Relaxed structures from a DFT study of F on O's site in amorphous In-Ga-Zn oxide (In:Ga:Zn = 2:2:1)

They can include metastable forms and reference structures, such as a clean host or a free molecule. Learned potentials proposed many of the starting structures, and made any amorphous part.

A periodic cell (FGa28In28O97Zn14, charge +1), relaxed in r2SCAN:
168
Lattice="12.855 0 0 0 12.855 0 0 0 12.855" pbc="T T T"
Ga 10.013 2.846 0.006
O 5.433 3.722 0.176
O 10.75 7.594 0.306
Zn 7.83 9.722 0.32
O 1.152 7.42 0.367
O 9.68 4.654 0.518
O 8.379 2.258 0.631
Ga 0.465 3.561 0.847
In 7.486 4.537 0.818
O 8.107 11.659 0.78
O 11.636 2.599 0.919
O 3.258 9.105 1.121
O 5.792 9.963 1.079
O 3.723 0.864 1.194
O 0.897 10.241 1.175
O 12.704 0.119 1.409
O 10.918 10.703 1.402
In 6.028 11.965 1.387
Ga 1.855 0.606 1.542
In 5.243 2.214 1.582
O 12.793 5.109 1.672
O 3.254 5.318 1.716
Ga 1.394 8.58 1.847
O 1.524 2.481 1.955
Zn 10.899 4.99 2.005
O 8.457 8.956 1.992
O 7.529 6.154 2.14
In 10.596 8.494 2.209
Ga 12.626 11.233 2.155
Ga 11.54 1.247 2.292
O 9.84 0.563 2.535
O 6.541 0.796 2.501
Ga 4.404 9.643 2.509
O 6.896 3.538 2.638
In 9.242 11.361 2.643
Zn 1.454 5.681 2.71
Ga 7.153 7.875 2.722
In 8.345 1.983 2.847
Zn 4.199 6.494 2.9
O 5.34 8.08 2.971
O 12.58 8.756 2.969
O 4.754 11.476 3.094
O 10.441 6.554 3.195
O 2.125 7.448 3.219
O 9.729 3.676 3.263
O 1.949 12.822 3.251
O 4.313 2.62 3.437
Ga 2.532 2.982 3.451
In 8.597 5.457 3.838
O 10.074 9.806 3.88
O 3.023 9.878 3.924
O 12.251 11.701 3.881
O 12.011 1.806 3.975
O 7.653 11.483 3.965
O 2.288 4.665 4.246
Ga 3.073 11.738 4.237
In 6.012 12.845 4.405
In 5.888 3.606 4.503
O 5.091 5.668 4.53
O 7.755 7.453 4.522
O 12.53 5.003 4.574
Ga 2.141 8.494 4.775
In 11.983 9.881 4.826
In 0.49 0.433 4.898
O 7.264 1.77 4.855
Ga 11.382 6.383 4.854
O 1.726 2.298 5.028
In 11.011 3.345 4.984
Zn 9.235 8.537 5.109
O 4.151 0.033 5.411
O 7.402 4.831 5.547
Ga 0.991 4.086 5.648
O 10.001 5.321 5.57
O 1.768 11.79 5.63
O 11.139 7.979 5.679
Ga 8.11 11.318 5.745
O 3.373 7.583 5.796
O 0.786 9.043 5.915
In 3.59 5.421 5.956
In 6.387 6.712 6.035
O 9.379 12.694 5.987
Zn 3.335 1.737 6.07
Ga 8.371 1.385 6.277
O 4.823 3.072 6.253
O 9.49 2.841 6.371
O 6.545 12.051 6.381
O 8.558 9.726 6.458
O 12.391 3.365 6.648
Ga 8.8 4.556 6.849
O 11.343 10.471 6.829
O 1.986 4.851 7.01
Zn 4.746 11.689 6.956
O 12.74 0.216 7.074
O 5.771 8.372 7.199
Ga 12.32 8.359 7.335
Ga 3.899 8.502 7.302
F 8.283 6.824 7.405
In 1.22 11.117 7.444
O 5.12 5.475 7.518
O 3.49 10.284 7.538
O 12.75 6.606 7.603
In 10.781 12.576 7.561
O 2.259 1.833 7.698
Ga 5.749 3.716 7.743
Ga 9.801 9.782 7.806
Zn 11.917 4.9 7.933
O 8.047 1.154 8.046
O 7.558 3.935 8.165
In 0.195 2.066 8.256
O 9.987 5.018 8.383
Zn 1.596 6.249 8.415
O 10.639 8.246 8.39
O 0.412 9.516 8.548
O 3.16 7.453 8.59
O 10.765 1.538 8.716
Ga 9.618 6.79 8.759
O 4.801 12.461 8.821
Ga 6.484 8.557 8.944
O 9.862 11.271 8.936
In 3.525 1.311 9.118
O 5.337 2.453 9.077
O 8.156 9.257 9.125
In 9.01 2.702 9.193
O 0.135 3.978 9.237
O 2.039 11.97 9.24
In 6.601 0.501 9.276
O 6.477 6.835 9.574
In 4.468 6.342 9.707
In 3.659 10.718 9.753
O 5.137 9.298 9.984
Ga 8.583 10.704 10.152
O 0.183 1.518 10.325
O 1.753 6.092 10.394
Ga 0.309 9.659 10.371
Zn 11.193 1.438 10.634
O 7.507 1.945 10.647
O 9.448 6.885 10.626
O 7.457 11.996 10.649
O 4.309 4.518 10.659
Ga 0.661 4.667 10.812
O 10.139 3.181 11.017
In 6.068 3.452 10.982
O 2.057 9.509 11.006
In 1.219 12.812 10.978
O 3.174 1.143 11.069
O 12.128 8.305 11.087
O 12.536 11.281 11.053
Zn 7.4 6.761 11.256
Zn 10.073 5.154 11.456
Zn 2.227 7.616 11.521
Ga 10.315 8.319 11.472
O 7.526 4.888 11.607
O 9.585 10.008 11.608
O 12.023 5.416 11.676
O 4.108 7.081 11.795
O 4.14 11.139 11.829
O 10.142 0.489 11.959
O 7.047 8.409 12.068
In 7.981 0.517 12.24
In 5.025 8.998 12.187
Ga 3.983 0.122 12.343
O 1.569 3.933 12.276
In 10.977 11.513 12.368
Ga 12.413 6.968 12.543
In 3.562 4.984 12.579
O 5.85 0.555 12.661
Zn 2.389 10.478 12.798
O 2.013 12.433 12.822

A periodic cell (FGa28In28O97Zn14, charge +1), relaxed in HSE06:
168
Lattice="12.855 0 0 0 12.855 0 0 0 12.855" pbc="T T T"
Ga 10.023 2.827 0.018
O 5.415 3.689 0.192
O 10.756 7.629 0.303
O 1.134 7.408 0.366
Zn 7.806 9.728 0.352
O 9.692 4.634 0.528
O 8.389 2.245 0.638
In 7.498 4.509 0.841
O 8.071 11.663 0.807
O 11.649 2.549 0.913
Ga 0.472 3.522 0.861
O 5.751 9.973 1.041
O 0.829 10.229 1.041
O 3.735 0.809 1.205
O 3.212 9.144 1.158
O 12.71 0.048 1.45
O 10.857 10.716 1.388
In 5.999 11.968 1.391
Ga 1.843 0.556 1.553
In 5.226 2.189 1.592
O 12.81 5.042 1.714
O 3.276 5.37 1.694
Ga 1.396 8.623 1.799
O 1.549 2.444 1.946
Zn 10.915 4.981 2.02
O 8.439 8.916 1.993
O 7.525 6.117 2.169
In 10.569 8.512 2.211
Ga 12.585 11.103 2.178
Ga 11.557 1.196 2.303
O 6.529 0.791 2.507
Ga 4.4 9.64 2.508
O 9.837 0.571 2.557
O 6.894 3.517 2.643
In 9.23 11.389 2.645
Zn 1.486 5.696 2.682
Ga 7.16 7.842 2.743
In 8.341 1.977 2.852
Zn 4.29 6.448 2.879
O 5.348 8.074 2.943
O 12.535 8.995 2.916
O 4.778 11.453 3.104
O 10.466 6.571 3.195
O 1.982 7.498 3.216
O 9.731 3.677 3.277
O 1.977 12.824 3.274
O 4.309 2.647 3.426
Ga 2.522 2.96 3.458
In 8.61 5.442 3.853
O 10.04 9.817 3.877
O 3.04 9.882 3.946
O 12.252 11.71 3.889
O 12.02 1.796 3.976
O 7.669 11.494 3.978
O 2.279 4.654 4.229
Ga 3.085 11.733 4.256
In 6.026 12.829 4.408
In 5.894 3.585 4.511
O 5.099 5.649 4.538
O 7.753 7.427 4.535
O 12.51 4.987 4.614
O 7.28 1.752 4.843
Ga 2.108 8.517 4.765
In 0.496 0.419 4.891
Ga 11.371 6.373 4.869
In 11.931 9.922 4.855
O 1.732 2.291 5.037
In 11.024 3.33 4.984
Zn 9.223 8.538 5.113
O 4.167 0.025 5.404
O 7.412 4.81 5.55
Ga 0.997 4.076 5.645
O 9.99 5.323 5.566
O 11.143 7.98 5.668
O 1.777 11.806 5.652
O 3.338 7.594 5.782
Ga 8.117 11.321 5.755
In 3.58 5.456 5.939
O 0.752 9.06 5.9
O 9.371 12.698 6.023
Zn 3.346 1.73 6.076
In 6.404 6.673 6.053
Ga 8.369 1.387 6.28
O 4.882 3.014 6.262
O 9.499 2.835 6.351
O 6.549 12.04 6.372
O 8.564 9.731 6.462
O 12.406 3.348 6.657
O 11.322 10.5 6.832
Ga 8.821 4.536 6.853
O 2.004 4.845 6.99
Zn 4.754 11.702 6.964
O 12.734 0.222 7.084
O 5.777 8.346 7.182
Ga 12.331 8.351 7.325
Ga 3.91 8.498 7.282
F 8.284 6.83 7.434
In 1.209 11.133 7.447
O 5.134 5.46 7.473
O 3.512 10.277 7.538
O 12.762 6.606 7.611
In 10.784 12.583 7.57
O 2.277 1.821 7.716
Ga 5.775 3.718 7.735
Ga 9.802 9.788 7.809
Zn 11.941 4.886 7.942
O 7.983 1.196 8.038
O 7.582 3.947 8.177
In 0.217 2.064 8.255
O 10.012 5.029 8.367
Zn 1.609 6.232 8.415
O 10.645 8.251 8.37
O 0.396 9.533 8.529
O 3.188 7.423 8.558
O 10.72 1.533 8.722
Ga 9.645 6.789 8.753
O 4.797 12.503 8.822
Ga 6.491 8.56 8.92
O 9.854 11.28 8.928
In 3.559 1.371 9.132
O 5.347 2.503 9.108
O 8.152 9.272 9.122
In 8.985 2.684 9.213
O 0.175 3.976 9.248
O 2.025 11.938 9.24
In 6.598 0.507 9.301
O 6.453 6.851 9.58
In 4.46 6.372 9.742
In 3.658 10.728 9.73
O 5.146 9.325 9.948
Ga 8.589 10.712 10.15
O 0.164 1.487 10.296
O 1.774 6.096 10.403
Ga 0.307 9.678 10.353
Zn 11.175 1.427 10.627
O 9.461 6.883 10.622
O 7.472 12.011 10.645
O 7.493 1.947 10.666
O 4.329 4.555 10.69
Ga 0.676 4.68 10.825
O 10.125 3.175 11.029
In 6.069 3.465 11.011
O 2.05 9.502 10.977
O 12.535 11.296 11.035
In 1.226 12.813 10.955
O 3.173 1.139 11.057
O 12.108 8.334 11.067
Zn 7.407 6.771 11.244
Zn 10.098 5.149 11.473
Zn 2.232 7.627 11.539
Ga 10.295 8.335 11.47
O 9.598 10.029 11.596
O 7.49 4.904 11.656
O 12.038 5.445 11.669
O 4.119 7.128 11.801
O 4.126 11.139 11.795
O 10.136 0.468 11.965
O 7.07 8.44 12.037
In 5.062 9.03 12.126
Ga 3.975 0.118 12.335
In 7.978 0.507 12.254
O 1.57 3.94 12.291
In 11.006 11.512 12.368
Ga 12.405 7.019 12.498
In 3.564 4.977 12.583
O 5.846 0.53 12.656
Zn 2.383 10.486 12.763
O 2.012 12.45 12.797

A periodic cell (FGa28In28O97Zn14, charge -1), relaxed in r2SCAN:
168
Lattice="12.855 0 0 0 12.855 0 0 0 12.855" pbc="T T T"
Ga 10.058 2.832 0.006
Ga 12.446 6.549 0.123
O 5.504 3.735 0.196
Zn 7.872 9.713 0.213
O 1.151 7.411 0.389
O 10.868 7.522 0.36
O 9.735 4.634 0.524
O 8.436 2.241 0.647
O 8.12 11.653 0.725
In 7.538 4.497 0.825
Ga 0.44 3.538 0.862
O 11.64 2.603 0.995
O 3.328 9.088 1.052
O 5.844 9.968 1.063
O 3.704 0.99 1.172
O 1.017 10.288 1.225
In 6.012 11.975 1.294
O 10.976 10.701 1.38
O 12.721 0.138 1.459
Ga 1.852 0.643 1.561
In 5.295 2.236 1.621
O 12.715 5.204 1.572
O 3.2 5.25 1.664
Ga 1.435 8.591 1.837
O 8.546 9.014 1.904
O 1.479 2.502 1.998
Zn 10.79 4.932 2.137
O 7.617 6.12 2.11
In 10.637 8.498 2.217
Ga 12.663 11.233 2.158
Ga 11.547 1.226 2.366
O 9.85 0.538 2.538
O 6.569 0.748 2.479
Ga 7.228 7.869 2.53
Ga 4.451 9.629 2.475
O 6.892 3.489 2.622
In 9.239 11.33 2.584
Zn 1.472 5.681 2.678
Zn 4.231 6.369 2.848
O 5.373 7.989 2.783
In 8.365 1.972 2.873
O 12.619 8.793 2.947
O 4.75 11.484 3.022
O 10.429 6.574 3.226
O 2.151 7.444 3.201
O 2.005 0.007 3.264
O 9.708 3.696 3.335
O 4.332 2.524 3.487
Ga 2.571 2.963 3.46
O 3.025 9.865 3.847
O 10.134 9.848 3.862
O 12.299 11.72 3.885
O 11.989 1.81 4.048
In 8.492 5.552 3.968
O 7.708 11.48 3.973
O 2.206 4.633 4.143
Ga 3.107 11.722 4.217
O 4.96 5.475 4.381
O 7.794 7.616 4.368
In 6.043 12.816 4.391
In 5.906 3.59 4.537
O 12.481 5.004 4.541
O 7.343 1.703 4.829
Ga 2.184 8.484 4.763
In 12.04 9.903 4.832
In 0.542 0.449 4.907
Ga 11.361 6.392 4.882
O 1.778 2.28 5.051
In 10.973 3.373 5.065
Zn 9.303 8.557 5.071
In 6.134 8.913 5.304
O 4.193 12.81 5.423
O 7.416 4.687 5.503
Ga 1.036 4.139 5.586
O 1.772 11.733 5.59
O 9.992 5.371 5.652
O 11.167 8.01 5.673
Ga 8.209 11.394 5.744
O 3.485 7.703 5.816
O 0.814 8.992 5.892
In 3.815 5.568 6.046
O 9.47 12.747 5.988
Zn 3.407 1.728 6.063
Ga 8.415 1.426 6.293
O 4.972 2.9 6.303
O 8.535 9.736 6.432
O 6.635 12.1 6.406
O 9.494 2.904 6.5
O 12.459 3.39 6.629
O 11.294 10.469 6.806
Ga 8.668 4.679 6.89
O 2.043 4.995 6.861
Zn 4.846 11.624 6.974
O 12.813 0.196 7.099
Ga 12.354 8.384 7.346
Ga 3.84 8.551 7.426
O 5.686 8.587 7.432
F 8.352 6.719 7.514
In 1.345 11.21 7.489
O 12.739 6.621 7.631
O 3.451 10.348 7.634
In 10.842 12.539 7.574
O 2.315 1.809 7.7
Ga 5.732 3.64 7.822
Ga 9.777 9.745 7.804
Zn 11.906 4.898 7.907
O 4.826 5.223 7.85
O 8.126 1.141 8.059
In 0.252 2.081 8.24
O 7.531 3.944 8.24
Zn 1.601 6.186 8.391
O 10.661 8.243 8.38
O 10.018 4.958 8.476
O 0.44 9.611 8.507
O 10.842 1.513 8.697
O 3.102 7.477 8.663
Ga 9.68 6.763 8.799
O 4.89 12.395 8.849
O 9.88 11.236 8.939
In 3.572 1.222 9.116
O 5.395 2.329 9.145
In 9.093 2.745 9.129
Ga 6.456 8.532 9.091
O 0.219 4.011 9.167
O 8.156 9.223 9.168
In 6.682 0.483 9.284
O 2.129 12.055 9.305
In 4.398 6.223 9.712
O 6.405 6.817 9.692
In 3.733 10.736 9.861
O 5.199 9.329 10.231
Ga 8.637 10.658 10.179
O 0.202 1.6 10.335
Ga 0.347 9.721 10.342
O 1.809 6.011 10.38
Zn 11.211 1.402 10.616
O 7.613 1.931 10.642
O 4.335 4.398 10.705
O 9.504 6.888 10.666
O 7.521 11.966 10.67
Ga 0.659 4.637 10.791
In 1.238 0.046 11.002
O 10.204 3.144 11.021
In 6.132 3.399 11.002
O 12.234 8.359 11.013
O 2.095 9.541 11.009
O 12.569 11.355 11.018
O 3.158 1.256 11.071
Zn 7.453 6.694 11.275
Zn 10.053 5.114 11.43
Zn 2.115 7.602 11.479
Ga 10.519 8.243 11.507
O 7.641 4.81 11.593
O 12.026 5.377 11.649
O 9.623 9.913 11.641
O 4.007 6.985 11.803
O 4.141 11.285 11.903
O 10.192 0.46 11.961
In 8.028 0.528 12.234
Ga 3.977 0.248 12.342
O 1.52 3.915 12.293
In 5.007 8.793 12.322
In 11.003 11.469 12.335
O 7.021 8.161 12.357
O 5.873 0.638 12.64
In 3.564 4.921 12.555
Zn 2.452 10.541 12.791
O 1.988 12.501 12.843

A periodic cell (FGa28In28O97Zn14, charge -1), relaxed in HSE06:
168
Lattice="12.855 0 0 0 12.855 0 0 0 12.855" pbc="T T T"
Ga 10.066 2.822 0.019
Ga 12.447 6.535 0.137
O 5.495 3.705 0.214
Zn 7.845 9.714 0.235
O 1.141 7.414 0.384
O 10.889 7.537 0.366
O 9.742 4.619 0.533
O 8.445 2.232 0.656
O 8.094 11.659 0.743
In 7.542 4.468 0.844
Ga 0.441 3.516 0.861
O 11.653 2.564 0.988
O 3.334 9.092 1.045
O 5.818 9.989 1.022
O 3.715 0.937 1.194
O 1.04 10.313 1.178
In 5.99 11.986 1.292
O 10.934 10.712 1.363
O 12.721 0.068 1.502
Ga 1.83 0.594 1.568
In 5.278 2.217 1.637
O 12.723 5.185 1.563
O 3.249 5.315 1.634
Ga 1.466 8.63 1.79
O 8.536 8.984 1.9
O 1.49 2.468 1.97
O 7.605 6.081 2.134
Zn 10.794 4.932 2.152
In 10.618 8.514 2.218
Ga 12.631 11.112 2.195
Ga 11.562 1.183 2.377
O 6.558 0.743 2.485
Ga 4.463 9.622 2.463
O 9.846 0.546 2.556
O 6.884 3.468 2.633
Zn 1.528 5.703 2.624
Ga 7.247 7.838 2.55
In 9.233 11.351 2.577
O 5.392 7.977 2.733
Zn 4.349 6.316 2.829
In 8.359 1.966 2.88
O 12.577 9.017 2.891
O 4.774 11.463 3.026
O 10.457 6.593 3.218
O 2.017 7.497 3.2
O 2.031 0.021 3.286
O 9.705 3.697 3.346
O 4.32 2.542 3.482
Ga 2.545 2.917 3.459
O 3.039 9.867 3.846
O 10.105 9.862 3.857
O 12.303 11.729 3.906
O 11.998 1.802 4.049
In 8.489 5.528 3.983
O 7.732 11.495 3.978
O 2.145 4.594 4.077
Ga 3.12 11.719 4.223
O 4.934 5.434 4.412
O 7.811 7.583 4.368
In 6.059 12.793 4.391
In 5.899 3.564 4.552
O 12.439 4.987 4.574
O 7.354 1.681 4.824
Ga 2.159 8.508 4.755
In 0.548 0.437 4.907
Ga 11.337 6.386 4.892
In 11.994 9.936 4.859
O 1.783 2.265 5.065
In 10.98 3.359 5.065
Zn 9.295 8.559 5.07
In 6.155 8.95 5.322
O 4.213 12.801 5.414
O 7.41 4.66 5.505
Ga 1.033 4.138 5.561
O 9.962 5.38 5.644
O 1.793 11.75 5.611
O 11.167 8.013 5.66
Ga 8.225 11.397 5.746
O 3.451 7.719 5.817
O 0.782 9.009 5.873
O 9.466 12.751 6.025
Zn 3.416 1.72 6.069
In 3.827 5.612 6.081
Ga 8.415 1.43 6.296
O 5.012 2.853 6.321
O 8.54 9.74 6.433
O 6.638 12.075 6.39
O 9.497 2.904 6.481
O 12.473 3.377 6.63
O 2.048 5.004 6.818
O 11.271 10.481 6.812
Ga 8.67 4.67 6.89
Zn 4.848 11.646 6.985
O 12.81 0.197 7.111
Ga 12.356 8.386 7.336
Ga 3.84 8.564 7.421
O 5.68 8.602 7.442
F 8.352 6.703 7.541
In 1.355 11.227 7.497
O 12.739 6.626 7.632
O 3.456 10.354 7.649
In 10.849 12.539 7.586
O 2.333 1.796 7.715
Ga 5.753 3.627 7.828
Ga 9.769 9.747 7.812
Zn 11.924 4.885 7.909
O 4.831 5.199 7.854
O 8.068 1.178 8.052
In 0.273 2.081 8.23
O 7.547 3.948 8.248
Zn 1.603 6.179 8.376
O 10.656 8.241 8.361
O 10.037 4.959 8.467
O 0.431 9.632 8.488
O 3.129 7.443 8.629
O 10.799 1.507 8.698
Ga 9.7 6.755 8.798
O 9.882 11.239 8.939
O 4.894 12.423 8.855
In 3.593 1.251 9.13
In 9.075 2.733 9.139
Ga 6.449 8.555 9.1
O 5.405 2.346 9.176
O 0.243 4.003 9.17
O 8.144 9.25 9.172
In 6.681 0.492 9.312
O 2.132 12.051 9.307
In 4.411 6.22 9.706
O 6.392 6.843 9.7
In 3.737 10.753 9.859
O 5.192 9.35 10.24
Ga 8.652 10.668 10.187
O 0.183 1.571 10.298
Ga 0.344 9.735 10.325
O 1.814 6.013 10.367
Zn 11.194 1.399 10.607
O 7.608 1.933 10.66
O 4.363 4.418 10.721
O 9.519 6.884 10.667
O 7.541 11.982 10.67
Ga 0.67 4.647 10.79
In 1.239 0.052 10.981
O 10.189 3.138 11.033
In 6.133 3.394 11.036
O 12.224 8.382 10.991
O 2.091 9.542 10.983
O 12.573 11.363 11.014
O 3.153 1.278 11.067
Zn 7.46 6.692 11.267
Zn 10.072 5.109 11.444
Zn 2.108 7.607 11.467
Ga 10.525 8.248 11.512
O 7.612 4.813 11.634
O 12.038 5.387 11.643
O 9.634 9.919 11.638
O 4.001 6.991 11.788
O 4.117 11.32 11.875
O 10.187 0.442 11.959
In 8.028 0.523 12.247
Ga 3.963 0.269 12.339
O 1.522 3.936 12.302
O 7.017 8.163 12.346
In 5.014 8.773 12.312
In 11.022 11.47 12.333
In 3.572 4.933 12.543
O 5.871 0.629 12.637
Zn 2.462 10.561 12.755
O 1.975 12.535 12.816

A periodic cell (Ga28In28O98Zn14), relaxed in r2SCAN:
168
Lattice="12.855 0 0 0 12.855 0 0 0 12.855" pbc="T T T"
O 2.015 12.488 0.022
O 5.52 3.723 0.139
Ga 12.427 6.609 0.1
O 10.827 7.539 0.341
Zn 7.859 9.658 0.299
O 1.163 7.401 0.377
O 9.684 4.664 0.48
O 8.419 2.233 0.631
Ga 0.438 3.651 0.84
In 7.51 4.555 0.79
O 8.155 11.616 0.761
O 11.625 2.7 0.977
O 3.684 1.089 1.127
O 3.273 9.099 1.088
O 5.814 9.936 1.09
O 0.939 10.262 1.278
O 12.736 0.252 1.438
O 10.999 10.727 1.425
In 6.088 11.926 1.368
Ga 1.878 0.753 1.571
In 5.349 2.221 1.566
O 12.693 5.277 1.609
O 3.385 4.999 1.822
Ga 1.401 8.558 1.836
O 1.502 2.642 1.976
O 8.466 8.926 1.993
Zn 10.781 4.921 2.059
O 7.557 6.136 2.139
In 10.602 8.467 2.218
Ga 12.703 11.378 2.159
Ga 11.532 1.317 2.33
O 9.861 0.562 2.53
O 6.578 0.766 2.494
Ga 4.42 9.63 2.489
O 6.938 3.529 2.62
In 9.285 11.352 2.631
Ga 7.136 7.847 2.717
In 8.365 1.969 2.854
O 5.308 8.024 2.901
Ga 2.808 3.532 3.013
Zn 4.107 6.45 3
O 12.606 8.525 2.983
O 4.758 11.487 3.047
Zn 0.97 5.882 3.173
O 10.41 6.529 3.228
O 2.176 7.416 3.21
O 1.928 12.767 3.188
O 9.737 3.658 3.303
O 4.361 2.669 3.41
In 8.578 5.457 3.878
O 10.098 9.788 3.868
O 3.05 9.878 3.898
O 12.273 11.717 3.898
O 11.964 1.828 4.032
O 7.688 11.48 3.95
Ga 3.088 11.749 4.202
O 2.306 4.791 4.271
In 6.03 12.839 4.393
In 5.916 3.623 4.509
O 7.738 7.455 4.515
O 12.61 5.12 4.55
O 5.111 5.676 4.576
O 7.3 1.755 4.846
Ga 2.163 8.518 4.768
In 12.001 9.875 4.803
In 0.558 0.503 4.887
Ga 11.349 6.402 4.904
O 1.729 2.339 4.973
In 10.946 3.312 5.091
Zn 9.213 8.533 5.122
O 4.163 0.038 5.377
O 7.421 4.773 5.525
Ga 1.063 3.996 5.624
O 10.07 5.254 5.598
O 1.787 11.793 5.595
O 11.113 8.006 5.691
Ga 8.135 11.343 5.738
O 3.377 7.615 5.8
Zn 3.325 1.806 5.941
O 0.787 9.043 5.876
In 3.624 5.465 6.008
O 9.399 12.721 5.984
O 4.867 3.037 6.25
In 6.512 6.702 6.191
Ga 8.373 1.409 6.304
O 6.551 12.05 6.354
O 9.445 2.89 6.511
O 8.552 9.747 6.458
O 12.406 3.405 6.634
O 11.329 10.455 6.817
Zn 4.754 11.708 6.948
Ga 8.756 4.728 6.959
O 2.005 4.83 7.001
O 12.768 0.203 7.073
O 8.313 6.614 7.342
O 5.761 8.401 7.25
Ga 3.901 8.53 7.309
Ga 12.298 8.394 7.355
In 1.265 11.171 7.439
O 12.749 6.63 7.546
O 5.122 5.447 7.566
O 3.493 10.312 7.552
In 10.806 12.535 7.553
O 2.276 1.812 7.652
Ga 5.746 3.681 7.756
Ga 9.788 9.756 7.81
Zn 11.91 4.932 7.944
O 8.075 1.099 8.064
In 0.219 2.068 8.246
O 7.529 3.907 8.23
Zn 1.586 6.256 8.356
O 10.636 8.242 8.413
O 10.034 4.966 8.521
O 0.44 9.566 8.517
O 3.154 7.455 8.567
O 10.817 1.494 8.704
Ga 9.512 6.802 8.715
O 4.837 12.43 8.831
Ga 6.444 8.544 9.002
O 9.873 11.238 8.951
In 3.529 1.269 9.079
O 5.342 2.405 9.083
In 9.075 2.703 9.116
O 8.124 9.235 9.141
O 0.165 3.983 9.21
In 6.628 0.484 9.308
O 2.067 12.006 9.255
O 6.397 6.83 9.636
In 4.391 6.317 9.74
In 3.67 10.733 9.799
O 5.101 9.28 10.065
Ga 8.614 10.649 10.183
O 0.204 1.544 10.335
O 1.791 6.078 10.326
Ga 0.328 9.685 10.351
Zn 11.21 1.383 10.626
O 7.551 1.922 10.645
O 9.472 6.887 10.624
O 4.33 4.475 10.663
O 7.491 11.956 10.675
Ga 0.681 4.686 10.777
In 6.137 3.467 10.921
O 3.188 1.148 11.044
O 10.172 3.132 11.002
O 12.236 8.306 11.037
O 2.078 9.531 11.02
In 1.245 12.845 11.008
O 12.572 11.309 11.067
Zn 7.45 6.757 11.238
Zn 10.075 5.117 11.335
Zn 2.11 7.606 11.497
Ga 10.493 8.23 11.456
O 7.602 4.872 11.565
O 9.622 9.901 11.625
O 12.037 5.339 11.7
O 4.013 7.007 11.86
O 4.13 11.186 11.879
O 10.177 0.434 11.956
O 6.989 8.329 12.138
In 8.021 0.504 12.233
In 4.971 8.923 12.248
O 1.576 4.026 12.3
In 10.972 11.435 12.348
Ga 3.979 0.172 12.367
In 3.615 4.929 12.601
O 5.866 0.548 12.698
Ga 10.022 2.864 12.837
Zn 2.38 10.521 12.822
